Relaxed structures: AlTc on amorphous Al2O3

The learned potential PET-MAD made the oxide and the electrode by melting and quenching. DFT then relaxed the atoms toward forces of 0.1 eV/Å.

A periodic stack of oxide and electrode (Al98O87Tc39), relaxed in r2SCAN:
224
Lattice="10.5 0 0 0 10.5 0 0 0 28.2603" pbc="T T T"
Al 2.989 9.06 0.052
O 4.332 10.094 0.115
O 0.78 6.476 0.269
O 8.703 2.284 0.42
Al 1.49 2.89 0.391
O 8.833 8.181 0.457
Al 8.243 9.925 0.525
O 6.324 6.488 0.563
O 3.154 2.245 0.735
O 8.968 5.723 0.671
Al 4.572 1.109 0.876
O 0.774 1.138 1.239
O 0.149 3.81 1.2
Al 5.101 5.467 1.362
Al 7.53 7.407 1.418
O 2.107 8.85 1.478
O 3.458 6.082 1.59
O 6.885 9.022 1.627
Al 10.425 5.494 1.743
O 8.445 0.347 2.081
Al 8.979 2.049 2.156
O 5.603 0.996 2.342
Al 0.796 0.746 2.92
O 7.73 3.121 2.927
O 5.679 4.718 2.853
Al 6.768 10.179 2.922
O 1.021 6.177 2.963
O 7.303 6.686 3.038
Al 2.064 9.117 3.12
Al 2.727 6.262 3.157
O 9.371 5.241 3.339
Al 6.334 2.145 3.473
O 10.283 2.052 3.503
Al 7.616 4.878 3.482
O 0.32 9.595 3.522
O 2.44 0.346 3.55
O 2.808 7.816 4.032
O 3.063 4.823 4.093
O 5.852 9.055 4.177
O 7.194 0.813 4.305
Al 6.374 7.379 4.346
Al 4.788 4.515 4.484
Al 0.061 5.914 4.458
O 5.263 2.832 4.608
O 5.169 6.232 4.977
Al 0.13 2.733 5.144
Al 0.061 9.167 5.222
Al 2.556 0.63 5.34
O 7.488 4.773 5.332
O 0.646 4.484 5.389
O 0.373 7.422 5.365
O 1.681 2.099 5.599
O 4.269 0.632 5.739
O 7.529 7.428 5.651
Al 2.443 4.551 5.794
Al 2.414 7.91 5.826
Al 5.228 9.651 5.802
Al 7.831 0.847 5.947
O 1.708 9.59 5.859
O 9.124 2.282 5.97
O 9.158 9.888 5.989
O 4.064 4.013 6.299
Al 4.896 2.324 6.439
O 2.731 6.248 6.439
O 4.171 8.325 6.378
Al 7.902 3.469 6.478
Al 4.518 6.551 6.646
O 6.728 2.182 6.672
Al 8.014 8.736 6.73
O 6.753 9.963 6.677
Al 7.541 6.106 6.952
O 8.292 4.628 7.732
O 5.899 6.264 7.658
O 8.457 7.481 7.849
Al 4.012 1.462 8.951
Al 8.852 4.364 9.48
Al 8.509 7.52 9.636
Al 2.3 9.598 9.628
Al 1.123 5.07 9.722
Tc 5.959 6.726 9.782
Al 6.116 0.708 10.693
Al 8.824 0.692 10.668
Al 2.583 3.135 10.732
Al 3.906 5.66 10.716
Tc 2.009 7.299 10.729
Tc 10.38 8.943 10.798
Al 0.931 0.84 10.944
Al 5.28 3.441 10.915
Al 4.46 8.495 10.923
Tc 10.439 3.072 10.996
Tc 7.304 5.539 11.168
Tc 9.913 6.132 11.157
Al 3.679 0.858 11.522
Tc 7.179 8.747 11.464
Tc 7.604 2.897 11.559
Al 1.259 4.801 12.501
Al 2.179 9.548 12.599
Tc 9.527 9.695 12.819
Al 9.191 4.276 12.923
Tc 5.772 6.929 12.861
Al 0.635 7.455 12.899
Al 7.329 0.582 12.99
Tc 3.778 4.469 13.017
Tc 3.313 7.049 12.964
Al 8.479 7.019 13.038
Tc 9.873 1.592 13.13
Tc 2.072 2.168 13.059
Tc 5.031 9.683 13.081
Tc 5.164 2.133 13.161
Al 6.408 4.403 13.432
Tc 7.153 8.697 14.334
Tc 8.034 2.558 14.542
Tc 3.343 0.537 14.644
Tc 10.164 5.833 14.66
Tc 0.878 0.077 14.788
Al 0.543 3.283 14.843
Tc 2.009 8.174 14.884
Al 2.128 5.464 15.019
Al 9.852 8.385 15.023
Al 5.924 0.735 15.139
Al 4.65 5.838 15.097
Tc 3.485 3.06 15.322
Tc 7.156 6.261 15.275
Tc 4.833 8.466 15.401
Tc 8.521 0.063 15.558
Tc 5.892 3.501 15.93
Al 8.834 4.321 16.357
Tc 9.954 1.766 16.707
Tc 1.985 1.623 16.814
Al 2.958 9.65 16.765
Al 0.485 6.938 16.863
Tc 8.39 7.621 16.983
Tc 6.483 9.447 16.983
Tc 7.243 1.876 17.12
Tc 3.001 6.995 17.12
Tc 1.071 4.345 17.153
Tc 0.268 9.62 17.207
Al 4.662 1.395 17.438
Al 3.818 4.576 17.447
Al 5.495 6.792 17.424
Tc 7.002 4.894 18.127
Al 8.442 10.379 18.379
Al 9.449 5.432 18.636
Tc 9.151 2.715 18.669
Al 4.543 9.07 18.815
Tc 2.688 0.532 18.857
Tc 7.008 8.059 18.948
Al 1.733 5.902 19.039
Al 1.932 8.576 18.981
Al 1.402 2.873 19.123
Al 0.215 0.677 19.237
Al 9.803 8.077 19.239
Al 6.509 2.704 19.39
Al 6.623 5.601 20.547
O 2.147 5.908 20.785
O 6.228 2.103 21.099
O 9.713 7.782 21.078
O 6.761 7.425 21.335
O 5.107 4.822 21.412
Al 0.703 6.813 21.552
Al 3.581 5.612 21.766
O 7.529 4.768 21.967
Al 8.296 8.184 22.032
Al 6.653 0.618 22.157
O 7.815 9.834 22.211
Al 6.18 3.529 22.321
O 0.048 5.31 22.459
O 3.998 7.205 22.504
Al 5.498 8.126 22.472
O 5.194 9.939 22.648
Al 8.872 5.207 22.999
O 1.236 7.644 23.042
O 2.724 5.127 23.223
O 6.97 1.94 23.392
O 4.228 2.029 23.522
O 8.846 7.092 23.534
Al 1.113 4.819 23.837
Al 4.204 0.252 23.884
Al 2.723 6.923 23.941
O 6.276 7.368 23.905
O 5.771 4.095 24.009
O 9.051 3.912 24.136
Al 5.652 5.761 24.521
Al 10.423 7.464 24.53
O 2.527 0.582 24.558
Al 2.854 2.368 24.644
Al 8.188 2.488 24.58
O 1.31 3.211 24.588
Al 5.49 2.405 24.893
O 3.134 8.547 24.928
O 1.137 6.204 24.984
O 0.188 9.252 25.003
O 4.094 6.25 25.138
O 9.512 1.45 25.228
O 5.289 0.491 25.258
Al 7.475 7.638 25.331
O 7.819 9.466 25.368
Al 1.864 9.686 25.37
Al 9.354 10.218 25.742
O 7.005 2.422 25.882
Al 0.104 2.801 25.859
O 3.98 2.887 25.909
O 6.804 5.982 25.874
O 9.244 7.273 26.087
Al 4.24 7.701 26.086
Al 6.333 10.044 26.297
O 5.825 8.364 26.359
O 9.936 4.093 26.724
O 1.049 1.959 27.113
O 1.847 9.821 27.14
Al 6.451 5.367 27.445
O 3.274 7.46 27.536
O 9.646 10.271 27.502
O 7.124 0.318 27.667
Al 7.123 2.219 27.683
Al 3.967 3.297 27.66
Al 9.728 6.959 27.77
Al 0.694 0.42 27.914
O 7.38 4.029 27.859
O 2.38 4.295 27.869
O 4.834 4.827 27.965
O 5.425 2.269 28.137
Al 9.119 3.991 28.217
Al 2.467 6.014 28.251

A periodic stack of oxide and electrode (Al98O87Tc39), relaxed in r2SCAN:
224
Lattice="10.5 0 0 0 10.5 0 0 0 27.7193" pbc="T T T"
O 2.791 1.971 0.056
O 2.229 9.948 0.271
O 4.779 0.683 0.555
Al 6.851 3.573 0.595
O 6.738 7.259 0.748
Al 8.676 1.2 0.822
Al 2.209 7.809 0.845
O 0.413 3.048 1.005
O 5.111 3.566 1.07
O 4.021 7.946 1.137
Al 0.54 9.963 1.104
Al 1.478 4.559 1.233
Al 3.111 0.776 1.403
O 8.161 2.755 1.505
O 2.09 6.255 1.766
O 0.72 8.305 1.762
O 9.639 0.294 1.938
O 10.32 5.217 1.927
Al 9.648 3.598 2.062
O 1.56 0.542 2.356
O 2.717 4.05 2.427
O 7.182 5.091 2.377
Al 7.329 6.881 2.425
Al 4.279 3.324 2.599
Al 0.173 6.812 2.658
Al 4.487 8.026 2.841
O 3.989 1.603 2.919
O 6.242 8.167 3.125
O 8.932 7.177 3.159
Al 0.109 0.933 3.308
O 10.083 2.683 3.539
Al 2.615 5.5 3.517
O 3.854 9.418 3.733
O 4.082 6.573 3.823
O 5.129 3.998 4.026
Al 6.853 4.523 4.005
O 1.179 6.39 4.094
Al 4.413 0.578 4.251
O 6.202 0.309 4.56
O 7.622 3.038 4.664
Al 6.535 9.058 4.672
O 10.216 10.498 4.67
O 6.844 6.125 4.84
O 2.615 4.245 4.929
Al 9.372 3.408 5.01
O 9.192 5.103 4.982
Al 8.672 6.81 4.996
Al 5.174 6.548 5.32
O 8.043 8.616 5.321
Al 6.814 1.728 5.52
O 5.221 8.297 5.64
Al 3.559 9.019 5.568
Al 4.184 3.797 5.726
Al 1.168 6.818 5.817
O 10.108 7.574 5.845
Al 9.659 9.308 5.779
O 3.642 0.261 5.852
O 5.195 2.28 5.948
O 2.43 7.923 6.099
O 10.498 2.735 6.238
Al 1.549 3.684 6.305
O 4.682 5.358 6.501
O 7.946 1.463 6.821
O 2.996 2.853 6.938
O 1.376 5.388 6.88
Al 4.135 1.393 7.241
O 9.979 10.119 7.283
Al 9.746 1.398 7.386
Tc 7.1 4.856 8.238
Al 4.874 6.043 8.456
Al 7.246 1.671 8.574
Al 1.872 5.224 8.592
Al 7.346 7.467 8.686
Al 4.99 9.085 8.755
Al 9.403 5.684 9.12
Al 2.914 2.747 9.347
Tc 9.539 9.571 9.341
Tc 4.935 0.984 9.628
Tc 5.641 3.605 9.602
Tc 9.77 1.379 9.931
Tc 0.461 3.612 9.931
Tc 7.199 9.803 9.978
Tc 8.358 3.467 10.053
Al 3.389 7.6 10.184
Tc 3.55 5.088 10.452
Tc 7.075 5.794 10.741
Al 0.967 6.296 10.671
Tc 5.961 8.034 11.025
Tc 3.463 10.038 10.954
Al 8.883 7.7 11.231
Tc 1.65 1.255 11.342
Tc 7.352 1.744 11.38
Al 0.992 8.99 11.37
Al 3.962 2.303 11.806
Tc 9.255 5.02 11.818
Al 9.07 10.302 11.852
Al 6.055 3.897 12.039
Al 1.623 4.111 12.124
Al 5.711 0.128 12.27
Tc 10.06 2.326 12.421
Tc 2.962 6.643 12.646
Al 5.683 6.248 12.974
Tc 0.322 6.631 13.031
Al 7.246 8.705 13.244
Tc 4.553 8.482 13.292
Al 0.692 0.2 13.524
Tc 3.968 4.32 13.489
Al 3.465 0.284 13.64
Al 7.973 3.2 13.672
Tc 9.719 8.608 13.731
Tc 8.201 0.636 14.045
Tc 5.563 2.297 14.067
Tc 1.998 2.444 14.065
Al 8.275 6.27 14.09
Tc 10.172 4.388 14.299
Tc 2.077 8.49 14.449
Tc 1.946 5.274 14.634
Al 6.019 10.311 15.032
Al 10.022 1.948 15.127
Tc 4.03 6.475 15.202
Al 6.039 4.688 15.317
Tc 6.184 7.548 15.286
Al 0.289 6.993 15.622
Tc 2.02 0.69 15.794
Tc 3.946 9.207 15.919
Tc 10.285 9.836 15.886
Tc 3.554 3.551 16.093
Tc 7.721 2.867 16.212
Al 8.475 7.974 16.392
Al 1.036 3.59 16.521
Al 9.172 5.064 16.535
Tc 5.028 1.709 16.616
Tc 8.174 0.402 16.689
Al 1.764 8.709 17.243
Al 2.29 5.925 17.267
Tc 6.521 9.309 17.437
Tc 7.094 5.972 17.581
Al 4.824 7.319 17.645
Al 0.052 1.353 17.694
Al 5.618 3.948 17.796
Al 2.655 1.981 18.012
Tc 10.264 6.931 18.019
Al 4.17 10.26 18.159
Al 9.651 9.428 18.37
Al 6.633 1.323 18.584
Al 7.825 7.774 19.108
Al 8.902 5.038 19.218
O 6.862 1.682 20.39
Al 3.292 0.302 20.475
O 1.666 2.873 20.747
O 9.303 3.752 20.672
O 7.615 8.32 20.824
O 1.724 10.281 20.865
O 4.191 1.852 20.997
O 9.396 0.822 21.213
Al 8.361 2.283 21.176
Al 8.292 9.855 21.425
Al 3.166 3.116 21.527
O 3.677 4.818 21.542
Al 0.414 3.678 21.565
O 4.528 10.06 21.624
Al 5.613 1.03 21.766
O 5.22 7.306 21.79
Al 0.35 10.395 21.799
Al 6.974 7.226 21.986
O 6.836 5.411 22.1
Al 5.054 5.609 22.157
O 9.644 9.118 22.346
O 7.105 0.124 22.479
O 1.097 5.027 22.49
Al 4.269 8.59 22.536
O 7.869 2.73 22.84
O 2.661 8.195 22.966
O 0.125 2.892 23.227
Al 7.731 4.432 23.277
Al 2.761 5.033 23.259
O 5.543 1.873 23.423
O 3.095 3.186 23.364
O 0.919 0.131 23.479
O 7.6 7.733 23.522
O 4.484 5.557 23.839
Al 7.263 1.211 23.939
O 9.182 5.225 23.932
Al 9.206 8.412 23.898
Al 0.32 4.517 24.113
O 5.152 8.836 24.059
Al 1.721 9.099 24.066
Al 0.134 1.506 24.298
Al 4.303 2.562 24.482
O 8.967 0.944 24.692
O 0.294 8.155 24.66
O 1.847 5.336 24.773
O 6.971 4.577 24.863
Al 6.683 8.543 24.982
Al 4.568 10.014 25.23
O 6.424 0.22 25.26
O 2.766 9.713 25.348
Al 5.338 5.306 25.417
O 8.398 8.989 25.409
O 4.055 1.222 25.676
O 1.23 1.668 25.702
Al 8.657 4.824 25.708
O 10.12 3.838 25.755
O 4.547 3.696 25.851
O 6.416 6.94 25.944
Al 8.999 10.472 26.319
Al 2.45 5.737 26.372
Al 0.026 7.829 26.396
Al 2.458 0.629 26.495
O 9.245 6.562 26.47
O 4.17 6.231 26.616
O 5.364 9.145 26.638
Al 0.543 2.828 26.962
O 1.606 7.225 26.972
Al 6.153 0.396 27.161
O 9.697 1.479 27.16
O 6.409 2.237 27.152
O 1.796 4.405 27.246
Al 7.65 6.565 27.181
O 10.262 9.4 27.174
Al 4.549 2.471 27.341
O 7.664 4.803 27.304
Al 5.135 7.57 27.436
O 7.751 10.461 27.693

A periodic stack of oxide and electrode (Al98O87Tc39), relaxed in r2SCAN:
224
Lattice="10.5 0 0 0 10.5 0 0 0 28.0833" pbc="T T T"
O 2.855 1.974 0.012
O 8.117 8.677 0.149
O 10.027 0.423 0.223
O 5.617 0.629 0.524
Al 6.341 9.415 0.514
O 7.788 2.3 0.569
O 5.417 7.848 0.571
Al 6.391 6.362 0.751
Al 9.249 7.529 0.91
Al 9.306 1.627 1.143
Al 3.58 6.837 1.218
Al 1.962 1.964 1.58
O 5.005 5.567 1.579
Al 1.628 9.173 1.6
O 7.878 6.691 1.749
O 0.233 7.979 1.805
Al 6.732 1.418 1.908
O 0.224 2.385 1.995
O 2.208 5.957 2.099
O 3.11 8.337 2.246
O 1.932 0.324 2.333
O 2.905 3.171 2.276
O 6.667 10.017 2.274
O 8.476 1.37 2.724
O 5.878 2.731 2.678
Al 5.346 4.358 2.938
Al 0.839 6.672 3.109
Al 2.488 4.537 3.16
Al 7.969 6.44 3.487
Al 9.857 2.018 3.593
O 9.69 6.184 3.688
O 6.737 5.174 3.834
Al 6.443 9.395 3.864
O 4.003 4.891 4.024
Al 1.892 0.709 4.086
Al 3.217 8.393 4.112
O 1.267 5.131 4.215
O 1.379 8.027 4.197
O 7.624 8.075 4.168
O 0.127 0.579 4.407
O 5.039 8.431 4.363
O 9.557 3.391 4.608
O 2.117 2.254 4.776
O 2.994 10.077 4.841
O 6.395 0.267 5.114
Al 10.242 5.105 5.149
Al 6.828 5 5.625
O 3.319 7.22 5.638
O 4.717 2.897 5.733
Al 3.726 5.466 5.674
Al 6.164 2.013 5.778
O 8.248 6.042 5.801
Al 8.133 7.804 5.853
Al 0.749 8.037 5.865
O 9.561 8.782 5.97
Al 10.188 10.463 6.032
Al 3.04 2.744 6.142
O 7.358 3.338 6.085
Al 5.016 7.745 6.078
O 5.412 5.932 6.202
Al 9.144 2.927 6.311
O 0.509 6.417 6.359
Al 2.893 10.201 6.648
O 9.28 1.25 6.681
O 2.643 4.441 6.656
O 6.696 8.432 6.686
O 1.221 9.606 6.652
O 10.307 4.134 6.822
Al 6.044 10.085 6.781
O 4.423 9.338 6.997
O 2.768 1.364 7.338
O 6.137 1.21 7.384
Al 1.123 5.174 7.529
Al 6.31 1.958 9.002
Al 2.332 1.344 9.142
Al 3.711 8.199 9.454
Al 7.064 4.855 9.635
Tc 9.093 6.687 9.717
Al 8.802 2.08 9.833
Al 6.503 7.391 9.754
Tc 1.628 6.201 9.891
Al 10.249 4.338 10.082
Tc 4.326 5.733 10.157
Al 10.112 10.193 10.224
Al 7.208 10.285 10.25
Al 4.499 0.468 10.358
Al 2.282 3.787 10.422
Tc 4.841 3.339 10.579
Tc 2.299 9.875 10.748
Tc 0.605 1.883 10.939
Al 0.485 8.032 11.204
Tc 8.47 8.45 11.442
Tc 7.052 3.197 11.538
Tc 5.402 8.771 11.54
Tc 8.653 5.789 11.775
Al 3.013 7.533 11.887
Tc 8.628 0.928 12.12
Al 5.857 6.11 12.123
Tc 0.879 5.647 12.235
Tc 3.035 1.882 12.289
Al 5.954 0.824 12.469
Tc 9.348 3.398 12.454
Tc 3.41 5.08 12.527
Tc 0.522 10.147 12.812
Al 3.631 9.992 13.006
Tc 1.163 3.33 13.124
Al 5.109 3.295 13.19
Tc 10.064 7.475 13.617
Al 7.29 4.535 13.721
Al 8.522 9.595 13.756
Tc 7.323 7.217 13.861
Tc 4.419 7.693 13.985
Al 9.887 1.562 14.333
Tc 7.346 1.967 14.309
Tc 9.643 5.183 14.464
Al 1.996 8.474 14.455
Al 1.99 5.793 14.638
Tc 6.215 9.859 14.615
Al 1.971 0.895 14.674
Tc 4.585 1.359 14.685
Tc 4.853 5.528 14.779
Al 3.143 3.41 14.897
Tc 10.44 9.618 15.442
Al 0.704 3.57 15.756
Al 5.766 3.403 15.866
Tc 4.113 9.702 15.867
Al 7.38 5.509 15.997
Al 8.612 7.855 15.958
Al 5.93 7.719 16.064
Tc 8.381 0.122 16.175
Tc 0.563 7.03 16.297
Tc 8.698 2.851 16.501
Al 3.208 7.355 16.651
Tc 5.885 1.18 16.938
Tc 2.745 1.749 17.001
Tc 2.803 4.869 17.037
Tc 1.878 9.732 16.996
Al 0.172 1.236 17.091
Tc 9.58 5.293 17.266
Tc 5.181 5.61 17.606
Tc 7.185 9.315 18.029
Al 7.117 4.011 18.136
Al 9.86 8.748 18.106
Al 4.51 3.079 18.157
Al 0.975 3.538 18.29
Tc 5.08 8.103 18.34
Al 4.094 0.005 18.386
Al 8.028 1.347 18.427
Al 7.594 6.795 18.373
Al 0.848 6.287 18.749
Tc 1.921 8.563 18.947
Al 3.399 6.431 19.448
O 8.558 1.298 20.11
Al 7.903 9.982 20.555
O 1.905 9.51 21.031
O 9.6 9.496 21.166
O 3.029 6.493 21.278
Al 7.702 2.172 21.361
O 6.48 3.457 21.407
O 4.304 1.468 21.635
O 0.911 1.757 21.63
O 6.126 6.004 21.58
O 9.002 6.165 21.716
Al 3.018 8.319 21.722
O 7.453 8.534 21.747
O 4.737 8.958 21.689
Al 0.522 10.371 21.702
O 6.91 0.615 21.773
O 3.171 3.691 21.878
Al 7.539 5.026 21.95
Al 9.099 7.932 21.922
Al 2.634 1.96 22.025
O 8.836 3.386 21.989
Al 5.967 7.655 22
Al 4.906 3.163 22.066
Al 5.294 0.075 22.23
Al 10.495 3.167 22.459
Al 2.448 5.262 22.453
O 0.706 4.825 22.663
O 2.695 8.07 23.4
Al 9.694 5.866 23.465
O 9.996 7.669 23.468
O 0.341 10.269 23.451
O 2.607 1.441 23.718
O 7.792 5.401 23.718
O 5.02 3.066 23.83
O 5.644 7.561 23.792
O 5.106 0.176 23.974
O 3.333 5.525 23.984
O 0.056 2.595 24.124
Al 3.913 7.239 24.363
Al 1.068 1.01 24.532
Al 0.421 8.755 24.622
Al 4.136 1.662 24.661
Al 6.681 6.388 24.681
Al 4.37 4.357 24.931
O 9.985 5.317 25.154
O 5.371 5.619 25.493
Al 5.094 9.779 25.535
O 1.555 9.968 25.545
O 3.328 3.117 25.62
Al 10.267 3.561 25.637
O 1.211 7.455 25.731
O 7.882 7.083 25.81
O 3.973 8.405 25.757
O 9.674 9.392 25.927
O 4.261 0.71 26.178
O 0.777 1.763 26.242
O 8.719 3.71 26.496
Al 8.119 8.747 26.46
O 6.535 9.524 26.487
Al 8.714 5.609 26.572
Al 2.416 8.457 26.627
Al 2.098 2.853 26.797
O 1.123 4.316 26.798
Al 1.072 6.144 26.952
Al 0.426 10.392 26.964
O 5.621 2.998 27.054
Al 7.22 3.471 27.473
Al 4.647 1.673 27.612
O 7.256 5.272 27.718
O 9.914 6.413 27.702
O 2.599 6.893 27.726
O 1.705 9.445 27.942

A periodic stack of oxide and electrode (Al98O87Tc39), relaxed in r2SCAN:
224
Lattice="10.5 0 0 0 10.5 0 0 0 27.3326" pbc="T T T"
O 8.014 3.325 0.083
O 5.27 3.433 0.18
O 8.232 0.538 0.313
O 8.781 5.985 0.257
Al 7.503 7.222 0.391
Al 4.919 5.321 0.531
O 5.754 6.889 0.473
O 3.158 5.321 0.88
O 3.691 8.704 1.022
O 4.435 0.921 1.092
Al 2.042 7.74 1.135
Al 6.681 3.368 1.239
Al 2.84 10.329 1.231
Al 0.67 2.172 1.334
O 0.597 6.383 1.256
Al 5.337 8.265 1.738
O 7.29 8.353 1.71
O 1.417 3.612 1.844
O 1.368 9.31 1.763
Al 8.267 0.906 2.02
O 2.054 1.248 1.979
O 6.093 4.828 2.003
O 6.794 1.915 2.239
O 9.792 1.77 2.36
Al 1.995 5.247 2.358
Al 5.321 0.941 2.617
Al 9.867 6.326 2.712
O 2.521 6.975 2.693
O 5.414 9.713 2.974
Al 2.64 2.626 3.053
O 8.143 6.231 3.21
O 5.13 7.179 3.225
O 9.905 8.068 3.171
Al 8.193 8.578 3.235
O 8.187 10.315 3.301
O 3.228 4.291 3.359
Al 6.393 5.874 3.432
Al 0.773 9.17 3.447
O 0.547 5.385 3.617
O 4.257 1.87 3.651
Al 10.314 1.58 4.044
Al 3.442 7.525 4.134
O 1.426 2.264 4.338
O 2.215 8.882 4.395
O 0.026 10.398 4.554
Al 5.876 9.295 4.727
Al 3.918 4.73 4.903
O 5.647 5.171 4.926
O 7.411 8.277 4.857
O 9.068 2.376 5.017
O 6.091 0.511 5.194
O 2.824 6.113 5.207
Al 1.038 5.607 5.295
Al 4.757 1.844 5.427
O 4.368 8.647 5.409
Al 7.531 1.547 5.657
O 6.328 2.836 5.856
O 3.592 3.28 5.868
O 10.455 6.867 5.863
Al 2.865 9.613 5.914
O 3.267 0.844 5.995
Al 2.072 2.283 6.03
Al 8.614 7.345 6.007
O 0.8 4.068 6.211
O 7.888 5.812 6.429
Al 10.183 10.288 6.365
Al 9.948 2.952 6.521
Al 6.517 4.607 6.541
O 0.535 1.502 6.743
O 8.541 0.603 6.766
O 9.382 8.712 6.915
O 1.297 9.441 6.864
Al 0.466 7.811 7.442
O 8.684 3.377 7.576
Al 3.466 4.782 8.296
Al 4.487 7.494 8.316
Tc 0.823 5.127 8.43
Al 7.975 0.272 8.478
Tc 8.806 5.438 8.467
Al 5.534 1.845 8.83
Tc 1.088 0.556 8.858
Tc 5.809 4.49 9.078
Tc 5.778 9.605 9.06
Al 7.888 3.049 9.169
Al 1.89 2.892 9.295
Tc 2.259 6.931 9.34
Tc 8.809 8.496 9.34
Al 3.196 9.616 9.331
Al 6.77 7.035 9.504
Al 10.207 3.712 10.301
Al 0.845 8.869 10.291
Al 10.217 6.446 10.383
Tc 9.805 0.54 10.519
Tc 4.431 5.847 10.523
Tc 3.91 3.175 10.598
Al 4.718 0.733 10.94
Tc 8.046 5.159 10.922
Tc 1.87 5.13 11.065
Tc 4.976 8.515 11.071
Al 7.222 10.183 11.079
Tc 2.032 0.895 11.155
Al 6.153 3.366 11.479
Tc 8.496 2.265 11.644
Tc 8.992 8.361 11.646
Al 2.736 7.269 12.012
Tc 6.162 6.446 12.123
Al 2.217 3.194 12.546
Tc 3.409 9.717 12.546
Al 9.976 4.408 12.722
Al 0.179 1.679 12.78
Tc 0.736 9.641 12.786
Tc 4.269 4.804 12.929
Al 0.274 6.975 13.048
Al 8.83 10.478 13.138
Tc 6.604 1.188 13.222
Tc 4.35 1.901 13.209
Tc 6.705 8.752 13.311
Tc 7.421 4.232 13.469
Al 8.237 6.628 13.493
Tc 4.392 7.457 14.061
Tc 2.115 5.769 14.194
Al 2.296 0.789 14.401
Tc 2.037 8.467 14.502
Tc 8.702 2.397 14.564
Tc 9.45 8.521 14.699
Al 4.911 10.011 14.668
Al 0.704 3.226 14.779
Al 5.911 5.573 14.858
Tc 9.683 5.36 15.1
Al 6.074 2.827 15.155
Al 3.465 3.728 15.17
Tc 10.357 0.646 15.339
Tc 7.545 10.33 15.357
Tc 4.202 1.451 16.077
Tc 5.539 7.821 16.118
Al 7.962 6.997 16.273
Al 0.651 7.174 16.282
Tc 7.74 4.21 16.418
Al 3.374 6.466 16.484
Tc 1.483 4.703 16.642
Tc 1.297 9.72 16.627
Al 1.862 1.951 16.936
Tc 10.094 3.074 17.026
Al 3.674 9.228 17.049
Al 8.092 1.614 17.087
Al 9.264 9.319 17.112
Al 6.002 10.396 17.378
Al 5.844 5.57 17.534
Al 5.827 2.82 17.807
Al 9.661 5.414 17.809
Al 3.443 3.872 17.987
Al 10.461 0.899 18.314
Tc 3.851 1.017 18.302
O 9.658 6.036 19.518
O 0.155 0.664 20.16
O 2.982 0.692 20.385
Al 0.029 7.34 20.444
Al 9.162 4.688 20.57
O 1.498 8.424 20.679
Al 1.549 10.2 20.685
O 7.417 4.386 20.807
O 7.936 1.74 20.86
Al 9.617 1.739 21.094
O 10.316 3.428 21.085
O 9.325 8.343 21.14
Al 3.599 2.021 21.295
O 5.025 3.095 21.31
O 1.112 6.088 21.3
Al 6.762 2.823 21.439
O 6.587 7.391 21.679
O 2.663 3.499 21.803
Al 1.146 4.387 21.849
Al 7.265 5.761 21.939
Al 2.244 7.333 22.041
O 9.029 5.634 22.161
O 3.75 8.522 22.22
Al 7.984 8.49 22.185
Al 4.238 4.403 22.344
O 3.643 6.106 22.303
O 1.661 10.465 22.512
Al 5.025 7.294 22.606
O 4.098 1.096 22.834
O 9.601 1.176 22.834
O 5.902 5.192 22.858
O 7.292 9.88 22.905
Al 3.333 10.018 23.007
O 6.708 2.198 23.218
Al 7.907 0.873 23.451
O 0.616 4.781 23.476
Al 10.037 6.378 23.575
O 8.489 7.513 23.64
O 1.125 7.574 23.613
Al 0.568 0.735 23.659
Al 5.067 2.098 23.954
O 4.442 3.738 24.032
O 5.588 7.212 24.306
O 1.153 2.189 24.535
Al 5.37 5.304 24.689
O 3.259 9.335 24.665
Al 0.401 3.811 24.893
Al 7.298 7.249 24.892
Al 1.567 8.627 25.056
O 0.749 10.238 25.091
O 8.097 0.762 25.246
O 9.675 5.983 25.315
O 9.265 3.356 25.364
O 7.027 5.488 25.449
O 4.767 1.288 25.497
Al 4.235 10.067 25.97
Al 1.544 1.285 26.065
O 4.251 5.299 26.059
O 1.121 4.775 26.245
Al 8.459 4.753 26.223
O 7.86 8.239 26.266
Al 7.432 10.005 26.417
Al 8.849 1.928 26.493
O 1.378 7.686 26.579
O 5.758 9.65 26.592
O 2.727 2.708 26.664
Al 2.776 4.495 26.692
O 2.709 0.134 26.79
Al 0.173 6.28 26.818
O 0.123 1.742 27.057
Al 4.307 2.051 27.065
